Relaxed surfaces of Pt3CuSn4Te4 (P1)

Miller indices refer to the conventional cell with roughly a = 6.6 Å, b = 6.6 Å, c = 6.6 Å, alpha = 90.0°, beta = 90.0°, gamma = 90.0°. A slab's termination, or an adsorbate's site, needn't be the most stable one. Unless it was free, the lattice is the bulk crystal's, which may come from another functional.

A (010) slab (2 Cu, 6 Pt, 8 Sn and 8 Te atoms), relaxed in RPBE with the first 12 atoms held:
24
Lattice="6.6457 0 0 -0.003 6.6462 0 0 0 25.9426" pbc="T T F"
Sn 2.471 4.186 10.441
Sn 5.794 5.805 10.418
Cu 6.641 3.314 11.332
Pt 3.327 6.611 11.281
Te 0.846 0.849 12.136
Te 4.18 2.455 12.127
Te 0.839 4.161 13.807
Te 4.153 5.789 13.829
Pt 0.009 0.003 14.668
Pt 3.307 3.281 14.672
Sn 2.465 0.831 15.515
Sn 5.757 2.45 15.465
Te 4.594 5.805 7.148
Te 1.295 4.276 7.164
Pt 0.326 6.632 8.141
Pt 3.658 3.427 8.153
Sn 2.794 0.889 8.746
Sn 6.115 2.492 8.654
Sn 2.782 4.17 17.195
Sn 6.118 5.837 17.206
Pt 3.622 0.027 17.819
Cu 0.323 3.21 17.837
Te 4.623 2.404 18.739
Te 1.284 0.922 18.821

A (010) slab (2 Cu, 6 Pt, 8 Sn and 8 Te atoms), relaxed in RPBE with the first 12 atoms held:
24
Lattice="6.6457 0 0 -0.003 6.6462 0 0 0 25.9426" pbc="T T F"
Te 1.284 0.922 5.871
Te 4.623 2.404 5.954
Pt 3.622 0.027 6.874
Cu 0.323 3.21 6.855
Sn 2.782 4.17 7.498
Sn 6.118 5.837 7.487
Sn 2.465 0.831 9.177
Sn 5.757 2.45 9.228
Pt 0.009 0.003 10.025
Pt 3.307 3.281 10.021
Te 0.839 4.161 10.886
Te 4.153 5.789 10.864
Te 0.802 0.867 12.547
Te 4.139 2.515 12.571
Cu 6.607 3.319 13.335
Pt 3.297 0.042 13.401
Sn 2.349 4.277 14.194
Sn 5.694 5.78 14.248
Sn 2.721 0.957 15.924
Sn 6.037 2.522 16.013
Pt 0.261 0.025 16.508
Pt 3.585 3.491 16.481
Te 1.227 4.32 17.478
Te 4.526 5.858 17.503

A (010) slab with O added as an adsorbate (2 Cu, 1 O, 6 Pt, 8 Sn and 8 Te atoms), relaxed in RPBE with the first 12 atoms held:
25
Lattice="6.6457 0 0 -0.003 6.6462 0 0 0 25.9426" pbc="T T F"
Te 1.295 4.276 5.914
Te 4.594 5.805 5.898
Pt 3.658 3.427 6.903
Pt 0.326 6.632 6.891
Sn 6.115 2.492 7.404
Sn 2.794 0.889 7.496
Sn 2.471 4.186 9.191
Sn 5.794 5.805 9.168
Pt 3.327 6.611 10.031
Cu 6.641 3.314 10.082
Te 0.846 0.849 10.886
Te 4.18 2.455 10.877
Te 0.835 4.109 12.558
Te 4.168 5.737 12.564
Pt 3.3 3.245 13.418
Pt 0.016 6.594 13.423
Sn 5.721 2.37 14.141
Sn 2.448 0.787 14.239
Sn 2.692 4.128 15.878
O 0.558 4.032 15.995
Sn 5.998 5.89 15.953
Pt 3.398 6.549 16.634
Cu 6.443 2.48 16.891
Te 4.075 2.267 17.74
Te 1.069 0.459 17.891

A (010) slab with O added as an adsorbate (2 Cu, 1 O, 6 Pt, 8 Sn and 8 Te atoms), relaxed in RPBE with the first 12 atoms held:
25
Lattice="6.6457 0 0 -0.003 6.6462 0 0 0 25.9426" pbc="T T F"
Te 1.295 4.276 5.914
Te 4.594 5.805 5.898
Pt 3.658 3.427 6.903
Pt 0.326 6.632 6.891
Sn 6.115 2.492 7.404
Sn 2.794 0.889 7.496
Sn 2.471 4.186 9.191
Sn 5.794 5.805 9.168
Pt 3.327 6.611 10.031
Cu 6.641 3.314 10.082
Te 0.846 0.849 10.886
Te 4.18 2.455 10.877
Te 0.902 4.167 12.52
Te 4.19 5.716 12.573
Pt 0.037 6.641 13.433
Pt 3.329 3.204 13.464
Sn 5.808 2.486 14.112
Sn 2.483 0.724 14.299
O 6.611 3.785 15.703
Sn 5.907 5.807 15.864
Sn 2.792 3.785 16.047
Pt 3.405 6.316 16.672
Cu 0.36 2.383 16.959
Te 4.405 1.951 17.718
Te 1.095 0.186 17.898

A (010) slab (2 Cu, 6 Pt, 8 Sn and 8 Te atoms), relaxed in RPBE with the first 12 atoms held:
24
Lattice="6.6457 0 0 -0.003 6.6462 0 0 0 25.9426" pbc="T T F"
Te 1.295 4.276 5.914
Te 4.594 5.805 5.898
Pt 3.658 3.427 6.903
Pt 0.326 6.632 6.891
Sn 6.115 2.492 7.404
Sn 2.794 0.889 7.496
Sn 2.471 4.186 9.191
Sn 5.794 5.805 9.168
Pt 3.327 6.611 10.031
Cu 6.641 3.314 10.082
Te 0.846 0.849 10.886
Te 4.18 2.455 10.877
Te 0.843 4.117 12.551
Te 4.165 5.759 12.578
Pt 3.305 3.289 13.415
Pt 0.021 6.577 13.415
Sn 2.426 0.846 14.199
Sn 5.7 2.357 14.157
Sn 2.77 4.187 15.929
Sn 6.118 5.803 15.957
Pt 3.619 0.041 16.515
Cu 0.324 3.204 16.548
Te 4.628 2.405 17.435
Te 1.289 0.928 17.531

A (010) slab with CO added as an adsorbate (1 C, 2 Cu, 1 O, 6 Pt, 8 Sn and 8 Te atoms), relaxed in RPBE with the first 12 atoms held:
26
Lattice="6.6457 0 0 -0.003 6.6462 0 0 0 25.9426" pbc="T T F"
Te 1.295 4.276 5.914
Te 4.594 5.805 5.898
Pt 3.658 3.427 6.903
Pt 0.326 6.632 6.891
Sn 6.115 2.492 7.404
Sn 2.794 0.889 7.496
Sn 2.471 4.186 9.191
Sn 5.794 5.805 9.168
Pt 3.327 6.611 10.031
Cu 6.641 3.314 10.082
Te 0.846 0.849 10.886
Te 4.18 2.455 10.877
Te 0.838 4.134 12.537
Te 4.156 5.767 12.581
Pt 3.282 3.27 13.398
Pt 0.035 6.606 13.409
Sn 5.699 2.379 14.087
Sn 2.492 0.797 14.31
Sn 2.614 4.114 15.879
Sn 6.043 5.826 15.912
Cu 0.169 3.216 16.52
Pt 3.472 6.575 16.779
Te 4.487 2.464 17.427
Te 1.028 0.963 17.626
C 3.857 5.926 18.564
O 4.048 5.617 19.658

A (010) slab with CO added as an adsorbate (1 C, 2 Cu, 1 O, 6 Pt, 8 Sn and 8 Te atoms), relaxed in RPBE with the first 12 atoms held:
26
Lattice="6.6457 0 0 -0.003 6.6462 0 0 0 25.9426" pbc="T T F"
Te 1.284 0.922 5.871
Te 4.623 2.404 5.954
Pt 3.622 0.027 6.874
Cu 0.323 3.21 6.855
Sn 2.782 4.17 7.498
Sn 6.118 5.837 7.487
Sn 2.465 0.831 9.177
Sn 5.757 2.45 9.228
Pt 0.009 0.003 10.025
Pt 3.307 3.281 10.021
Te 0.839 4.161 10.886
Te 4.153 5.789 10.864
Te 0.82 0.842 12.569
Te 4.15 2.487 12.554
Cu 6.593 3.318 13.34
Pt 3.331 6.64 13.404
Sn 2.375 4.237 14.15
Sn 5.769 5.827 14.349
Sn 2.652 0.866 15.893
Sn 5.881 2.534 15.925
Pt 3.425 3.394 16.489
Pt 0.116 0.061 16.782
Te 1.069 4.174 17.487
Te 4.267 5.74 17.6
C 0.511 0.713 18.56
O 0.7 1.01 19.659
